Relaxed point defects in Ba3TiO5 (P4/ncc)

Each is one defect in a periodic cell, named by the atoms that it adds and removes. Nearby atoms may have rearranged, and its site needn't be the most stable one. Unless it was free, the lattice is the bulk crystal's, which may come from another functional.

K in place of one Ba atom (Ba23KO40Ti8, charge -1), loosely relaxed in r2SCAN:
72
Lattice="7.3516 7.3516 0 -7.3516 7.3516 0 0 0 11.9135" pbc="T T T"
Ba 1.831 1.856 0.035
Ba -1.787 5.533 0.041
Ti 1.843 5.503 0.004
Ba 1.803 9.161 0.035
Ba -1.826 12.862 0.018
O -2.66 3.033 1.1
O 0.733 4.553 1.078
O 3.049 6.343 1.069
O -4.339 6.374 1.093
O -0.988 8.048 1.079
O 6.367 8.039 1.108
O -2.7 10.358 1.105
O 0.679 12.017 1.115
O 1.897 9.251 2.622
O -5.494 9.169 2.668
Ba -0.514 3.204 2.994
Ba -4.198 4.198 2.977
Ba 3.146 4.202 2.977
K 0.516 6.834 2.977
Ba -3.112 7.828 2.981
Ba 4.14 7.862 2.962
Ba -0.479 10.458 2.973
Ba 0.501 14.196 2.978
O -1.899 5.453 3.328
O -1.822 12.844 3.286
O -4.665 6.669 4.841
O -3.004 10.046 4.847
O -0.685 0.982 4.851
O 1.001 4.3 4.885
O 2.791 6.619 4.878
O -0.697 8.332 4.88
O 4.32 10.01 4.852
O 0.975 11.691 4.861
Ba -1.814 5.543 5.914
Ba 5.495 5.518 5.915
Ba 1.816 9.14 5.916
Ba -5.513 9.174 5.929
Ti 1.844 5.504 5.951
Ti -1.848 9.196 5.969
Ti 5.503 9.191 5.958
Ti 1.839 12.859 5.956
O -1.004 3.017 7.063
O -4.341 4.681 7.075
O 2.979 4.653 7.092
O 0.693 6.39 7.057
O -2.71 8.039 7.085
O 4.67 8.03 7.089
O -1.001 10.365 7.08
O 0.678 13.723 7.062
O 1.828 1.834 8.59
O 1.828 9.178 8.571
Ba 0.508 4.187 8.927
Ba -4.19 6.833 8.947
Ba 3.165 6.838 8.946
Ba -0.506 7.857 8.935
Ba 6.843 7.859 8.935
Ba -3.173 10.522 8.937
Ba 4.17 10.528 8.937
Ba 0.516 11.537 8.924
O -1.834 5.523 9.297
O 5.517 5.521 9.272
O -0.68 2.676 10.776
O 2.692 4.372 10.771
O -6.375 6.674 10.806
O 0.953 6.656 10.817
O -3.019 8.349 10.789
O 4.333 8.352 10.809
O -0.689 10.055 10.785
O 2.663 11.689 10.794
Ti -1.84 1.848 11.91
Ti -5.511 5.513 11.912
Ti -1.851 9.198 11.9

K in place of one Ba atom (Ba23KO40Ti8, charge +1), loosely relaxed in r2SCAN:
72
Lattice="7.3516 7.3516 0 -7.3516 7.3516 0 0 0 11.9135" pbc="T T T"
Ti -5.456 5.505 0.045
Ti 1.871 5.553 0.039
Ti 5.514 9.14 0.035
Ti -1.765 9.238 0.029
Ba 1.878 1.893 0.053
O -1.144 7.641 0.973
O 0.802 4.538 1.105
O -4.332 6.412 1.148
O 3.026 6.447 1.127
O 6.457 8.044 1.131
O 4.458 10.126 1.157
O -2.653 10.312 1.17
O 0.856 11.874 1.179
O -0.177 8.705 1.329
O -5.446 9.196 2.733
Ba -0.469 3.18 3.004
Ba 3.116 4.222 2.998
Ba -4.07 4.263 3.027
K 0.426 6.688 3.027
Ba -6.733 6.903 2.998
Ba 4.31 7.735 3.011
Ba -3.055 7.872 3.03
Ba -0.589 10.702 3.112
O 5.566 5.571 3.324
O -1.92 5.409 3.368
O -0.714 0.991 4.824
O 2.736 6.686 4.85
O 4.199 9.89 4.825
O 0.992 4.344 4.881
O -4.595 6.641 4.852
O -0.622 8.39 4.86
O -2.897 10.15 4.858
O 1.148 11.601 4.856
Ti 1.847 5.543 5.946
Ti 5.476 9.197 5.938
Ti -5.454 5.489 5.972
Ba -1.781 5.598 5.991
Ba 5.497 5.553 6.044
Ba -5.468 9.205 5.968
Ti -1.775 9.237 5.973
Ba 1.824 9.133 6.164
O -1.023 3.058 7.008
O 0.697 13.721 7.028
O -4.317 4.687 7.14
O 2.984 4.672 7.076
O 0.743 6.458 7.084
O -2.686 8.094 7.071
O 4.672 8.065 7.119
O -0.873 10.352 7.094
O 1.823 1.856 8.649
O 1.887 9.211 8.844
Ba -3.073 3.191 8.915
Ba 0.549 4.191 8.934
Ba -3.127 10.517 8.944
Ba 0.544 11.606 8.944
Ba -0.49 0.532 8.95
Ba 3.195 6.786 8.951
Ba -4.158 6.879 8.982
Ba -0.526 7.867 8.981
O -1.795 5.548 9.233
O -1.797 12.877 9.174
O 2.791 4.455 10.817
O 0.979 6.666 10.817
O 4.495 8.22 10.768
O -2.97 8.443 10.83
O -0.751 10.154 10.75
O 2.83 11.794 10.808
O -0.772 2.811 10.878
O -6.407 6.606 10.855
Ba 1.94 9.231 11.585
Ba -1.824 5.337 11.847
Ba -1.803 12.873 11.848

K in place of one Ba atom (Ba23KO40Ti8, atomic moments summing to 0.8 μB), loosely relaxed in r2SCAN:
72
Lattice="7.3516 7.3516 0 -7.3516 7.3516 0 0 0 11.9135" pbc="T T T"
Ba -1.785 5.538 0.021
Ti 1.839 5.511 0.016
Ba -1.833 12.858 0.012
Ti 1.842 12.858 0.011
O -2.663 3.023 1.112
O 0.738 4.555 1.097
O -4.341 6.368 1.113
O 3.032 6.368 1.088
O 6.379 8.043 1.115
O -0.974 8.057 1.093
O -2.711 10.352 1.11
O 0.692 11.998 1.133
O -5.498 9.167 2.692
O 1.897 9.277 2.659
Ba -0.489 3.166 2.985
Ba 3.133 4.214 2.977
K 0.514 6.837 2.978
Ba 4.18 7.839 2.972
Ba -3.121 7.87 2.973
Ba -0.521 10.469 2.982
Ba 3.181 11.519 2.977
Ba 0.512 14.187 2.977
O -1.93 5.453 3.289
O -1.821 12.85 3.264
O -0.692 0.97 4.842
O -4.648 6.656 4.821
O 4.33 10.014 4.841
O -2.998 10.062 4.843
O 0.983 11.689 4.843
O 0.981 4.315 4.868
O 2.791 6.611 4.859
O -0.706 8.321 4.865
Ti -5.508 5.507 5.944
Ti 1.837 5.509 5.94
Ba 1.813 9.134 5.937
Ba -5.507 9.18 5.937
Ba -1.816 5.548 5.977
Ba 5.489 5.514 5.956
Ti -1.849 9.194 5.963
Ti 5.506 9.189 5.957
O 0.693 6.407 7.046
O -0.995 3.014 7.056
O -4.344 4.674 7.07
O 2.959 4.65 7.091
O -2.72 8.039 7.076
O 4.662 8.037 7.088
O -0.989 10.353 7.075
O 0.688 13.729 7.051
O 1.826 1.834 8.627
O 1.828 9.182 8.616
Ba 0.511 4.189 8.926
Ba -4.19 6.837 8.947
Ba 3.16 6.836 8.944
Ba -0.519 7.867 8.935
Ba 6.841 7.86 8.934
Ba -3.169 10.515 8.935
Ba 4.184 10.515 8.936
Ba 0.512 11.538 8.922
O 5.515 5.522 9.238
O -1.836 5.521 9.252
O -0.686 2.685 10.778
O 2.699 4.392 10.776
O -6.381 6.661 10.816
O 0.938 6.654 10.824
O -3.007 8.337 10.796
O 4.336 8.343 10.814
O -0.691 10.065 10.79
O 2.674 11.693 10.799
Ti -1.838 1.845 11.911
Ba 1.834 1.859 11.912
Ti -1.846 9.198 11.906
Ba 1.8 9.163 11.887
